Relaxed point defects in RbTh2As3O12 (C2/c)

Each is one defect in a periodic cell, named by the atoms that it adds and removes. Nearby atoms may have rearranged, and its site needn't be the most stable one. Unless it was free, the lattice is the bulk crystal's, which may come from another functional.

One O vacancy (As18O71Rb6Th12), relaxed in PBEsol:
107
Lattice="-1.564 -7.0851 8.0709 -9.2091 -10.6276 -0.0054 0 -21.2553 0" pbc="T T T"
Th -6.409 -24.121 0.226
Th -6.437 -17.047 0.264
Th -6.33 -9.962 0.357
O -6.471 -26.471 0.467
O -6.552 -19.374 0.531
O -6.545 -12.319 0.476
O -0.731 -15.838 0.641
O -0.717 -8.598 0.566
O -0.726 -1.628 0.628
O -3.972 -23.725 0.868
O -3.997 -16.671 0.874
O -3.993 -9.527 0.94
O -6.857 -22.059 1.24
O -6.894 -14.972 1.244
O -6.872 -29.113 1.29
O -4.289 -20.942 1.367
O -4.313 -13.898 1.371
As -5.99 -13.571 1.447
As -5.968 -27.714 1.474
As -5.975 -20.65 1.458
O -4.282 -6.79 1.481
O -8.177 -24.59 1.945
Rb -0.476 -11.382 1.87
O -8.189 -31.654 2
As -0.405 -21.97 2.02
O -1.822 -21.009 2.021
As -9.588 -18.489 2.043
O -8.235 -17.442 2.046
As -0.398 -14.903 2.009
O -1.803 -13.93 2.016
Rb -9.558 -29.095 2.14
Rb -9.491 -14.908 2.336
O -1.868 -7.049 2.322
As -4.02 -24.153 2.529
As -4.017 -17.097 2.543
O -5.695 -24.482 2.586
O -5.705 -17.407 2.611
O -5.714 -10.369 2.611
O -3.116 -25.562 2.731
O -3.133 -18.512 2.737
O -3.232 -11.48 2.675
As -3.979 -9.91 2.711
O -6.028 -27.218 3.119
O -5.98 -20.215 3.124
O -6.034 -13.135 3.107
O -9.155 -19.518 3.307
O -9.305 -33.483 3.423
O -9.292 -26.396 3.425
O -3.485 -22.906 3.5
O -3.466 -15.834 3.489
Th -3.577 -20.575 3.747
Th -3.574 -13.45 3.724
Th -3.589 -27.522 3.794
Th -7.222 -25.429 4.288
Th -7.19 -18.386 4.293
Th -7.186 -11.285 4.259
O -7.359 -30.184 4.51
O -7.274 -23.106 4.51
O -7.312 -16.025 4.529
O -1.501 -19.646 4.643
O -1.508 -12.509 4.677
O -1.58 -5.329 4.772
O -4.786 -25.815 4.917
O -4.77 -18.775 4.937
O -4.774 -11.698 4.937
O -5.039 -28.727 5.298
O -7.601 -27.511 5.313
O -7.616 -20.438 5.339
O -7.65 -13.358 5.294
As -6.742 -28.944 5.45
O -5.057 -21.561 5.444
O -5.075 -14.486 5.437
As -6.743 -21.857 5.494
As -6.762 -14.767 5.491
O -8.994 -17.959 5.839
O -8.954 -32.109 6.023
O -8.967 -25.008 5.994
As -1.172 -20.538 6.045
Rb -1.176 -16.955 6.011
O -2.586 -7.364 6
O -2.581 -21.501 6.1
O -2.61 -14.411 6.057
As -1.201 -13.449 6.051
As -1.177 -6.379 6.05
Rb -10.271 -34.693 6.328
Rb -10.23 -20.542 6.368
O -6.476 -32.147 6.633
As -4.806 -25.386 6.592
As -4.8 -18.328 6.599
As -4.798 -11.245 6.596
O -6.49 -25.098 6.656
O -6.48 -18.004 6.669
O -3.89 -24.002 6.781
O -3.893 -16.931 6.795
O -3.881 -9.847 6.763
O -6.728 -29.384 7.115
O -6.794 -22.336 7.145
O -6.806 -15.21 7.16
O -10.051 -30.242 7.421
O -10.047 -37.482 7.502
O -4.257 -26.702 7.473
O -10.088 -23.224 7.476
O -4.253 -19.595 7.55
O -4.314 -12.516 7.577
Th -4.342 -29.023 7.766
Th -4.366 -21.927 7.796
Th -4.403 -14.875 7.79
